Relaxed structures: Pnma Cr3C(001) on I4/mmm NbPd3(001)

3 cells of Cr3C(001) on 7 of NbPd3(001), with [1-10] along [120]; the film is strained by +4.8% and −0.6% in the plane and −2.0% along its normal. The learned potential PET-MAD placed the film on the substrate, for up to three pairs of terminations. DFT then relaxed up to 6 Å on each side of the interface, with the rest of the substrate held and the rest of the film rigid, and the same atoms of each slab alone.

The interface (36 C, 108 Cr, 21 Nb and 63 Pd atoms), relaxed in r2SCAN+rVV10:
228
Lattice="3.8963 7.7926 0 -11.689 3.8963 0 0 0 38.4" pbc="T T F"
Pd -3.895 1.951 7.113
Pd 0.002 1.951 7.113
Pd -9.739 3.899 7.112
Pd -5.843 3.899 7.112
Pd -1.946 3.899 7.112
Pd 1.95 3.899 7.112
Pd -7.791 5.847 7.113
Pd -3.895 5.847 7.113
Pd 0.002 5.847 7.113
Pd -5.843 7.795 7.112
Pd -1.946 7.795 7.112
Pd 1.95 7.795 7.112
Pd -7.791 9.743 7.113
Pd -3.895 9.743 7.113
Nb 0.003 0.004 8.961
Pd -5.846 1.95 8.98
Pd -1.95 1.95 8.98
Nb -7.79 3.9 8.961
Nb -3.893 3.9 8.961
Nb 0.003 3.9 8.961
Pd -9.742 5.847 8.98
Pd -5.846 5.847 8.98
Pd -1.95 5.847 8.98
Pd 1.947 5.847 8.98
Nb -7.79 7.796 8.961
Nb -3.893 7.796 8.961
Nb 0.003 7.796 8.961
Pd -5.846 9.743 8.98
Pd -3.894 1.948 10.988
Pd 0.002 1.948 10.988
Pd -9.739 3.897 10.988
Pd -5.843 3.897 10.988
Pd -1.947 3.897 10.988
Pd 1.95 3.897 10.988
Pd -7.791 5.845 10.988
Pd -3.894 5.845 10.988
Pd 0.002 5.845 10.988
Pd -5.843 7.793 10.988
Pd -1.947 7.793 10.988
Pd 1.95 7.793 10.988
Pd -7.791 9.741 10.988
Pd -3.894 9.741 10.988
Nb -5.86 9.739 12.941
Pd -0.005 0.013 12.977
Nb -5.83 1.966 12.985
Nb -1.938 1.978 12.996
Pd -7.796 3.887 12.969
Pd -3.891 3.881 12.989
Pd 0.004 3.923 12.989
Nb -9.733 5.842 12.962
Nb -5.856 5.811 12.967
Nb -1.945 5.842 12.973
Nb 1.963 5.864 12.983
Pd -7.805 7.782 12.958
Pd -3.896 7.771 12.968
Pd 0.027 7.825 12.975
Pd 0.03 1.99 14.918
Pd -9.76 3.896 14.949
Pd -9.715 7.795 14.938
Pd -5.879 7.754 14.883
Pd -1.933 7.805 14.877
Pd -3.947 9.72 14.903
Pd -3.868 1.982 15.022
Pd -5.862 3.88 15
Pd -1.932 3.951 14.997
Pd -7.813 5.804 14.974
Pd -3.913 5.787 14.957
Pd 0.038 5.906 14.95
Pd 1.975 7.84 14.98
Pd -7.766 9.747 14.963
Nb -4.026 7.694 16.755
Nb -7.88 3.785 16.923
Nb -11.679 3.912 16.934
Nb -7.743 7.741 16.862
Pd -2.043 9.576 16.941
Pd -1.711 2.122 17.028
Nb 0.112 4.088 16.988
Pd 2.005 5.838 16.992
Pd -1.904 6.076 16.971
Pd -9.95 5.887 17.122
Nb 0.051 7.928 17.089
Pd -5.945 5.803 17.226
Pd -5.826 9.634 17.206
Nb -4.028 3.859 17.266
Cr 2.016 7.676 18.834
Cr -6.389 3.408 18.896
Cr -1.55 4.513 18.878
Cr -9.093 7.704 18.923
Cr -3.697 9.003 18.923
Cr -7.872 9.832 18.875
Cr -8.57 5.086 18.997
Cr -3.628 6.391 18.958
Cr -2.786 2.212 19.16
Cr -6.205 7.864 19.296
Cr -1.01 9.15 19.333
Cr 0.184 2.683 19.433
Cr -0.822 6.813 19.39
Cr 1.172 5.477 19.486
Cr -5.15 10.633 19.531
Cr -10.982 4.392 19.582
Cr -5.855 5.627 19.721
Cr -3.93 4.001 19.766
C -2.487 7.79 20.031
C -1.16 1.28 20.133
C -7.676 6.618 20.064
C -0.52 4.872 20.553
C -6.955 10.197 20.612
C -5.729 3.669 20.771
Cr -7.519 4.522 21.016
Cr -2.32 5.789 20.99
Cr -9.449 6.119 20.992
Cr 2.901 7.09 21
Cr -4.257 7.398 21.007
Cr -8.171 8.52 20.966
Cr 0.939 8.497 21.009
Cr -3.029 9.764 21.002
Cr -1.704 3.217 21.057
Cr -4.359 2.552 21.726
Cr 0.843 3.897 21.709
Cr -5.637 9.129 21.704
Cr -10.055 3.853 21.776
Cr 0.281 6.367 21.771
Cr -1.614 8.006 21.803
Cr -0.331 1.531 21.907
Cr -4.872 5.152 21.863
Cr -6.832 6.812 21.862
C -3.081 4.23 22.147
C -8.264 2.954 22.176
C 2.129 5.542 22.168
C -10.187 5.883 22.843
C 0.18 8.46 22.846
C -4.995 7.18 22.852
Cr -6.42 3.414 23.108
Cr -7.739 9.912 23.14
Cr -2.463 2.322 23.203
Cr -1.284 4.696 23.154
Cr -8.389 5.02 23.196
Cr -3.169 6.316 23.191
Cr -8.922 7.561 23.187
Cr 2 7.575 23.214
Cr -3.737 8.836 23.203
Cr -5.004 1.693 23.979
Cr 0.191 2.992 23.979
Cr -3.906 4.047 24.003
Cr -10.976 4.366 23.985
Cr 1.289 5.345 24.003
Cr -5.78 5.665 23.985
Cr -0.585 6.964 23.985
Cr -6.303 8.187 23.979
Cr -5.205 10.54 24.003
C -1.094 1.343 24.337
C -7.588 6.538 24.337
C -2.393 7.837 24.337
C -5.683 3.599 25.01
C -0.487 4.898 25.01
C -6.981 10.093 25.01
Cr -1.777 3.248 25.368
Cr -7.493 4.474 25.365
Cr -2.298 5.773 25.365
Cr -9.362 6.09 25.35
Cr 2.897 7.072 25.365
Cr -4.167 7.388 25.35
Cr -8.271 8.443 25.368
Cr 1.028 8.687 25.35
Cr -3.076 9.742 25.368
Cr -0.277 1.542 26.192
Cr -4.376 2.597 26.17
Cr -10.09 3.824 26.176
Cr 0.819 3.896 26.17
Cr -4.895 5.123 26.176
Cr 0.3 6.422 26.176
Cr -6.771 6.737 26.192
Cr -1.576 8.036 26.192
Cr -5.675 9.091 26.17
C -8.277 2.953 26.544
C -3.081 4.252 26.544
C 2.114 5.551 26.544
C -10.19 5.875 27.191
C -4.995 7.174 27.191
C 0.2 8.473 27.191
Cr -2.409 2.336 27.53
Cr -6.453 3.401 27.524
Cr -1.257 4.7 27.524
Cr -8.903 7.531 27.53
Cr -3.708 8.83 27.53
Cr -7.751 9.895 27.524
Cr -8.372 5.008 27.552
Cr -3.177 6.307 27.552
Cr 2.018 7.606 27.552
Cr -4.978 1.713 28.385
Cr 0.217 3.012 28.385
Cr -3.901 4.037 28.407
Cr -10.938 4.368 28.411
Cr 1.294 5.336 28.407
Cr -5.743 5.667 28.411
Cr -0.548 6.966 28.411
Cr -6.277 8.207 28.385
Cr -5.2 10.531 28.407
C -1.098 1.334 28.647
C -7.592 6.529 28.647
C -2.397 7.828 28.647
C -5.7 3.582 29.412
C -0.505 4.881 29.412
C -6.999 10.076 29.412
Cr -1.783 3.219 29.704
Cr -7.5 4.472 29.728
Cr -2.304 5.77 29.728
Cr -9.375 6.104 29.719
Cr 2.891 7.069 29.728
Cr -4.18 7.403 29.719
Cr -8.277 8.414 29.704
Cr 1.015 8.702 29.719
Cr -3.082 9.713 29.704
Cr -0.344 1.558 30.465
Cr -4.275 2.562 30.514
C -8.428 2.93 30.475
Cr 0.92 3.86 30.514
Cr -10.046 3.963 30.501
C -3.233 4.229 30.475
Cr -4.851 5.262 30.501
C 1.962 5.527 30.475
Cr 0.344 6.561 30.501
Cr -6.838 6.753 30.465
Cr -1.643 8.052 30.465
Cr -5.574 9.056 30.514
C -10.415 5.866 31.273
C -5.219 7.165 31.273
C -0.024 8.464 31.273

The strained slab of Pnma Cr3C(001) alone (36 C and 108 Cr atoms), relaxed in r2SCAN+rVV10:
144
Lattice="3.8963 7.7926 0 -11.689 3.8963 0 0 0 25.6" pbc="T T F"
Cr -6.473 3.366 6.594
Cr -1.278 4.664 6.594
Cr -7.772 9.86 6.594
Cr -9.006 7.65 6.75
Cr -3.81 8.949 6.749
Cr -2.511 2.456 6.751
Cr -8.722 5.014 6.811
Cr -3.527 6.312 6.81
Cr 1.672 7.61 6.811
Cr -4.905 1.743 7.356
Cr 0.292 3.041 7.355
Cr -11.023 4.264 7.394
Cr -5.829 5.563 7.394
Cr -0.634 6.861 7.394
Cr -6.202 8.236 7.356
Cr -3.745 4.107 7.56
Cr 1.45 5.405 7.56
Cr -5.044 10.6 7.56
C -1.065 1.386 7.758
C -7.56 6.582 7.758
C -2.364 7.88 7.758
C -5.644 3.59 8.329
C -0.449 4.888 8.329
C -6.943 10.083 8.329
Cr -1.702 3.234 8.741
Cr -7.472 4.517 8.735
Cr -2.276 5.815 8.735
Cr -9.4 6.085 8.688
Cr 2.919 7.114 8.735
Cr -4.205 7.384 8.688
Cr -8.197 8.429 8.741
Cr 0.99 8.682 8.687
Cr -3.002 9.728 8.741
Cr -0.325 1.545 9.639
Cr -4.379 2.613 9.572
Cr -10.099 3.837 9.573
Cr 0.817 3.912 9.572
Cr -4.904 5.136 9.573
Cr 0.291 6.435 9.573
Cr -6.82 6.74 9.639
Cr -1.625 8.039 9.638
Cr -5.677 9.107 9.572
C -8.261 2.952 9.897
C -3.066 4.251 9.897
C 2.129 5.55 9.897
C -10.186 5.879 10.56
C -4.991 7.177 10.56
C 0.204 8.476 10.559
Cr -6.467 3.415 10.912
Cr -1.272 4.714 10.912
Cr -8.384 5.015 10.943
Cr -3.189 6.314 10.943
Cr 2.006 7.613 10.943
Cr -7.766 9.909 10.913
Cr -2.431 2.336 10.953
Cr -8.924 7.531 10.954
Cr -3.729 8.83 10.954
Cr -4.998 1.699 11.742
Cr 0.197 2.998 11.742
Cr -10.969 4.372 11.748
Cr -5.774 5.671 11.748
Cr -0.579 6.969 11.748
Cr -6.297 8.193 11.742
Cr -3.9 4.052 11.767
Cr 1.296 5.351 11.767
Cr -5.198 10.546 11.767
C -1.088 1.349 12.101
C -7.582 6.544 12.101
C -2.387 7.843 12.101
C -5.676 3.605 12.774
C -0.481 4.904 12.774
C -6.975 10.099 12.774
Cr -1.771 3.254 13.131
Cr -7.487 4.48 13.129
Cr -2.292 5.779 13.129
Cr -9.356 6.095 13.113
Cr 2.903 7.077 13.129
Cr -4.161 7.394 13.113
Cr -8.265 8.449 13.131
Cr 1.034 8.693 13.113
Cr -3.07 9.748 13.131
Cr -4.37 2.602 13.934
Cr -10.084 3.83 13.939
Cr 0.825 3.901 13.934
Cr -4.889 5.128 13.939
Cr 0.306 6.427 13.939
Cr -5.669 9.096 13.934
Cr -0.271 1.548 13.956
Cr -6.765 6.743 13.956
Cr -1.569 8.042 13.956
C -8.27 2.959 14.308
C -3.075 4.257 14.308
C 2.12 5.556 14.308
C -10.184 5.881 14.955
C -4.989 7.179 14.955
C 0.206 8.478 14.955
Cr -2.403 2.342 15.294
Cr -6.446 3.407 15.287
Cr -1.251 4.706 15.287
Cr -8.366 5.014 15.315
Cr -3.17 6.313 15.315
Cr -8.897 7.537 15.294
Cr 2.025 7.612 15.315
Cr -3.702 8.835 15.294
Cr -7.745 9.901 15.287
Cr -4.972 1.718 16.149
Cr 0.223 3.017 16.149
Cr -6.271 8.212 16.149
Cr -3.895 4.043 16.17
Cr -10.932 4.374 16.174
Cr 1.3 5.342 16.17
Cr -5.737 5.673 16.174
Cr -0.542 6.971 16.174
Cr -5.194 10.537 16.17
C -1.092 1.34 16.41
C -7.585 6.535 16.41
C -2.39 7.833 16.41
C -5.694 3.588 17.175
C -0.499 4.887 17.175
C -6.993 10.082 17.175
Cr -1.777 3.225 17.467
Cr -7.493 4.477 17.492
Cr -2.298 5.776 17.492
Cr -9.369 6.11 17.483
Cr 2.897 7.075 17.492
Cr -4.174 7.409 17.483
Cr -8.271 8.42 17.467
Cr 1.021 8.708 17.483
Cr -3.076 9.719 17.467
Cr -0.338 1.563 18.229
C -8.422 2.935 18.239
C -3.227 4.234 18.239
C 1.968 5.533 18.239
Cr -6.832 6.759 18.229
Cr -1.637 8.057 18.229
Cr -4.269 2.567 18.277
Cr 0.926 3.866 18.277
Cr -10.04 3.969 18.264
Cr -4.845 5.268 18.264
Cr 0.35 6.566 18.264
Cr -5.568 9.061 18.277
C -10.408 5.872 19.036
C -5.213 7.171 19.036
C -0.018 8.47 19.036

The interface (36 C, 108 Cr, 21 Nb and 63 Pd atoms), relaxed in r2SCAN+rVV10:
228
Lattice="3.8963 7.7926 0 -11.689 3.8963 0 0 0 38.4" pbc="T T F"
Pd -3.895 1.951 7.442
Pd 0.002 1.951 7.442
Pd -9.739 3.899 7.441
Pd -5.843 3.899 7.441
Pd -1.946 3.899 7.441
Pd 1.95 3.899 7.441
Pd -7.791 5.847 7.442
Pd -3.895 5.847 7.442
Pd 0.002 5.847 7.442
Pd -5.843 7.795 7.441
Pd -1.946 7.795 7.441
Pd 1.95 7.795 7.441
Pd -7.791 9.743 7.442
Pd -3.895 9.743 7.442
Nb 0.003 0.004 9.29
Pd -5.846 1.95 9.309
Pd -1.95 1.95 9.309
Nb -7.79 3.9 9.29
Nb -3.893 3.9 9.29
Nb 0.003 3.9 9.29
Pd -9.742 5.847 9.309
Pd -5.846 5.847 9.309
Pd -1.95 5.847 9.309
Pd 1.947 5.847 9.309
Nb -7.79 7.796 9.29
Nb -3.893 7.796 9.29
Nb 0.003 7.796 9.29
Pd -5.846 9.743 9.309
Pd -3.894 1.948 11.317
Pd 0.002 1.948 11.317
Pd -9.739 3.897 11.316
Pd -5.843 3.897 11.316
Pd -1.947 3.897 11.316
Pd 1.95 3.897 11.316
Pd -7.791 5.845 11.317
Pd -3.894 5.845 11.317
Pd 0.002 5.845 11.317
Pd -5.843 7.793 11.316
Pd -1.947 7.793 11.316
Pd 1.95 7.793 11.316
Pd -7.791 9.741 11.317
Pd -3.894 9.741 11.317
Pd 0.001 0.027 13.309
Nb -1.945 1.944 13.309
Pd -7.796 3.902 13.29
Pd -3.902 3.859 13.291
Pd 0.021 3.922 13.319
Nb -5.865 5.829 13.275
Nb -1.943 5.848 13.307
Nb -9.725 5.877 13.305
Nb 1.948 5.869 13.328
Pd -7.806 7.808 13.3
Pd -3.901 7.771 13.293
Pd 0.004 7.771 13.316
Nb -5.836 9.742 13.286
Nb -1.95 9.705 13.295
Pd -1.951 3.907 15.245
Pd -3.955 5.785 15.232
Pd -5.879 7.774 15.239
Pd -3.89 9.711 15.243
Pd -7.77 9.785 15.244
Pd -3.926 1.877 15.301
Pd 0.03 1.99 15.294
Pd -9.712 3.946 15.25
Pd -5.879 3.855 15.253
Pd -7.778 5.872 15.326
Pd -1.972 7.741 15.314
Pd -9.709 7.835 15.337
Pd 1.955 7.838 15.325
Pd 0.01 5.873 15.37
Nb -4.012 3.765 17.126
Nb -7.773 3.902 17.214
Nb -4.032 7.614 17.178
Pd -5.831 9.795 17.161
Pd -1.839 2.163 17.343
Nb -11.605 4.005 17.3
Nb 0.048 3.988 17.312
Pd 2.152 5.972 17.335
Pd -2.078 5.678 17.388
Pd -9.762 5.843 17.391
Nb -7.718 7.854 17.391
Pd -2.15 9.592 17.515
Pd -5.913 5.724 17.562
Nb -0.161 7.768 17.564
Cr -9.246 3.687 19.238
Cr -8.021 6.023 19.237
C -6.446 9.819 19.25
Cr -1.61 0.617 19.277
Cr -3.445 2.339 19.317
C -5.053 3.354 19.261
Cr -3.916 5.045 19.311
Cr -2.707 7.388 19.26
Cr -9.84 7.59 19.326
Cr -4.713 8.934 19.298
C 0.122 4.545 19.426
Cr 1.155 6.24 19.495
Cr -5.317 6.79 19.921
Cr -0.875 2.986 19.973
Cr -6.496 4.365 19.964
Cr -10.537 5.38 19.969
Cr -1.352 5.607 20.034
Cr -0.163 7.952 20.074
Cr -7.264 8.272 20.093
Cr -2.093 9.601 20.083
Cr -7.906 10.752 20.05
C -7.782 2.75 20.433
C -2.582 3.946 20.449
C -9.064 9.116 20.558
C -0.667 0.996 20.979
C -7.149 6.252 21.017
C -1.977 7.537 21.076
Cr -4.415 3.533 21.376
Cr -8.473 4.596 21.391
Cr 0.724 4.706 21.389
Cr -3.281 5.905 21.435
Cr -9.011 7.08 21.442
Cr -3.789 8.42 21.45
Cr -5.732 10.026 21.375
Cr -2.495 1.894 21.452
Cr 1.927 7.138 21.542
Cr 0.071 2.499 22.221
Cr -11.074 3.923 22.211
Cr -5.862 5.259 22.188
Cr -0.694 6.514 22.243
Cr -6.391 7.746 22.209
Cr -7.062 2.896 22.288
Cr -1.878 4.126 22.302
Cr -1.211 9.048 22.259
Cr -8.389 9.319 22.397
C -9.784 5.559 22.612
C -4.583 6.889 22.627
C 0.588 8.178 22.625
C -5.227 3.309 23.221
C -0.043 4.574 23.238
C -6.514 9.797 23.23
Cr -1.496 0.83 23.599
Cr -3.421 2.438 23.613
Cr -9.137 3.662 23.609
Cr 1.76 3.699 23.633
Cr -3.962 4.951 23.62
Cr -7.975 6.01 23.591
Cr 1.203 6.224 23.645
Cr -2.773 7.328 23.581
Cr -4.722 8.935 23.612
Cr -0.806 3.084 24.426
Cr -6.523 4.307 24.42
Cr -10.62 5.362 24.444
Cr -1.328 5.606 24.42
Cr -5.425 6.661 24.444
Cr -0.23 7.959 24.444
Cr -7.3 8.279 24.426
Cr -2.104 9.578 24.426
Cr -7.822 10.801 24.42
C -7.809 2.658 24.778
C -2.614 3.957 24.778
C 2.582 5.256 24.778
C -0.708 1.018 25.451
C -7.202 6.214 25.451
C -2.007 7.512 25.451
Cr -2.518 1.893 25.806
Cr -4.388 3.509 25.791
Cr -8.491 4.563 25.808
Cr 0.807 4.808 25.791
Cr -3.296 5.862 25.808
Cr -9.012 7.088 25.806
Cr 1.899 7.161 25.808
Cr -3.817 8.387 25.806
Cr -5.687 10.002 25.791
Cr 0.089 2.532 26.638
Cr -7.001 2.867 26.629
Cr -11.075 3.929 26.627
Cr -1.806 4.165 26.629
Cr -5.88 5.228 26.627
Cr -0.685 6.527 26.627
Cr -6.404 7.727 26.638
Cr -1.209 9.026 26.638
Cr -8.3 9.36 26.629
C -9.792 5.567 26.993
C -4.597 6.866 26.993
C 0.598 8.165 26.993
C -5.213 3.297 27.654
C -0.018 4.596 27.654
C -6.512 9.791 27.654
Cr -1.497 0.813 27.971
Cr -3.393 2.436 28.009
Cr -9.111 3.643 27.993
Cr 1.802 3.735 28.009
Cr -3.916 4.941 27.993
Cr -7.991 6.008 27.971
Cr 1.28 6.24 27.993
Cr -2.796 7.306 27.971
Cr -4.692 8.93 28.009
Cr -0.818 3.077 28.821
Cr -6.531 4.317 28.823
Cr -1.336 5.616 28.823
Cr -7.311 8.272 28.821
Cr -2.116 9.571 28.821
Cr -7.83 10.811 28.823
Cr -10.607 5.352 28.86
Cr -5.412 6.651 28.86
Cr -0.217 7.95 28.86
C -7.847 2.636 29.216
C -2.652 3.935 29.216
C 2.544 5.234 29.216
C -0.759 0.994 29.838
C -7.252 6.189 29.838
C -2.057 7.488 29.838
Cr -4.516 3.488 30.055
Cr 0.679 4.786 30.055
Cr -5.815 9.982 30.055
Cr -2.543 1.895 30.21
Cr -8.495 4.512 30.19
Cr -3.3 5.811 30.19
Cr -9.037 7.09 30.21
Cr 1.895 7.11 30.19
Cr -3.842 8.389 30.21
Cr 0.072 2.632 30.834
Cr -11.024 3.863 30.844
Cr -5.829 5.162 30.844
Cr -0.634 6.461 30.844
Cr -6.422 7.827 30.834
Cr -1.227 9.126 30.834
C -9.958 5.53 30.908
C -4.763 6.829 30.908
C 0.432 8.128 30.908
Cr -6.929 2.88 30.956
Cr -1.734 4.179 30.956
Cr -8.228 9.374 30.956

The strained slab of Pnma Cr3C(001) alone (36 C and 108 Cr atoms), relaxed in r2SCAN+rVV10:
144
Lattice="3.8963 7.7926 0 -11.689 3.8963 0 0 0 25.6" pbc="T T F"
Cr -1.52 0.778 6.964
C -5.021 3.322 6.988
C 0.175 4.62 6.988
Cr -8.014 5.973 6.964
Cr -2.819 7.272 6.964
C -6.319 9.815 6.988
Cr -3.381 2.303 7.09
Cr -9.146 3.689 7.07
Cr -3.951 4.988 7.07
Cr 1.244 6.287 7.07
Cr -9.874 7.498 7.09
Cr -4.679 8.797 7.09
Cr -0.754 3.059 7.683
Cr -6.479 4.327 7.716
Cr -1.283 5.626 7.716
Cr -7.248 8.254 7.684
Cr -2.053 9.553 7.684
Cr -7.777 10.821 7.716
Cr -10.454 5.378 7.924
Cr -5.259 6.677 7.924
Cr -0.064 7.976 7.924
C -7.715 2.668 8.111
C -2.52 3.967 8.111
C -9.014 9.161 8.111
C -0.692 1.01 8.699
C -7.186 6.205 8.699
C -1.991 7.504 8.699
Cr -2.505 1.901 9.117
Cr -4.402 3.502 9.069
Cr -8.46 4.516 9.131
Cr 0.793 4.801 9.069
Cr -3.265 5.814 9.131
Cr -8.999 7.096 9.117
Cr 1.931 7.113 9.131
Cr -3.804 8.395 9.117
Cr -5.701 9.996 9.069
Cr 0.053 2.526 9.913
Cr -11.106 3.894 9.935
Cr -5.911 5.193 9.935
Cr -0.716 6.492 9.935
Cr -6.441 7.721 9.913
Cr -1.246 9.02 9.913
Cr -7.043 2.829 9.99
Cr -1.848 4.128 9.99
Cr -8.342 9.323 9.989
C -9.807 5.547 10.267
C -4.612 6.846 10.267
C 0.584 8.145 10.267
C -5.216 3.281 10.918
C -0.021 4.579 10.918
C -6.515 9.774 10.918
Cr -1.499 0.8 11.278
Cr -3.432 2.409 11.302
Cr -9.158 3.625 11.311
Cr 1.763 3.708 11.302
Cr -3.963 4.923 11.311
Cr -7.993 5.995 11.278
Cr 1.232 6.222 11.311
Cr -2.798 7.293 11.278
Cr -4.731 8.903 11.302
Cr -0.81 3.061 12.108
Cr -6.528 4.285 12.102
Cr -10.625 5.339 12.126
Cr -1.333 5.583 12.102
Cr -5.429 6.638 12.126
Cr -0.234 7.937 12.126
Cr -7.304 8.257 12.108
Cr -2.109 9.555 12.108
Cr -7.827 10.779 12.102
C -7.813 2.636 12.46
C -2.618 3.935 12.46
C 2.577 5.233 12.46
C -0.712 0.996 13.134
C -7.206 6.191 13.134
C -2.011 7.49 13.134
Cr -2.523 1.871 13.489
Cr -4.392 3.486 13.473
Cr -8.496 4.541 13.491
Cr 0.803 4.785 13.473
Cr -3.301 5.84 13.491
Cr -9.017 7.066 13.489
Cr 1.894 7.138 13.491
Cr -3.822 8.365 13.489
Cr -5.691 9.98 13.473
Cr 0.085 2.509 14.32
Cr -7.005 2.844 14.311
Cr -11.079 3.906 14.309
Cr -1.81 4.143 14.311
Cr -5.884 5.205 14.309
Cr -0.689 6.504 14.309
Cr -6.409 7.705 14.32
Cr -1.214 9.003 14.32
Cr -8.304 9.338 14.311
C -9.797 5.545 14.675
C -4.602 6.843 14.675
C 0.593 8.142 14.675
C -5.218 3.274 15.336
C -0.023 4.573 15.336
C -6.516 9.768 15.336
Cr -1.502 0.79 15.654
Cr -3.397 2.414 15.692
Cr -9.115 3.62 15.675
Cr 1.798 3.712 15.692
Cr -3.92 4.919 15.675
Cr -7.996 5.985 15.654
Cr 1.275 6.217 15.675
Cr -2.801 7.284 15.654
Cr -4.696 8.908 15.692
Cr -0.822 3.054 16.504
Cr -6.536 4.295 16.505
Cr -10.612 5.33 16.543
Cr -1.341 5.594 16.505
Cr -5.417 6.628 16.543
Cr -0.222 7.927 16.543
Cr -7.316 8.249 16.504
Cr -2.121 9.548 16.504
Cr -7.835 10.789 16.505
C -2.656 3.912 16.898
C 2.539 5.211 16.898
C -3.955 10.406 16.898
C -0.763 0.972 17.521
C -7.257 6.167 17.521
C -2.062 7.466 17.521
Cr -4.521 3.465 17.738
Cr 0.674 4.764 17.738
Cr -5.819 9.959 17.738
Cr -2.548 1.872 17.892
Cr -8.499 4.489 17.873
Cr -3.304 5.788 17.873
Cr -9.041 7.067 17.892
Cr 1.891 7.087 17.873
Cr -3.846 8.366 17.892
Cr 0.068 2.609 18.517
Cr -11.028 3.84 18.527
Cr -5.833 5.139 18.527
Cr -0.638 6.438 18.527
Cr -6.426 7.804 18.517
Cr -1.231 9.103 18.517
Cr -6.934 2.857 18.638
Cr -1.739 4.156 18.638
C -9.963 5.508 18.591
C -4.768 6.806 18.591
C 0.427 8.105 18.591
Cr -8.233 9.351 18.638
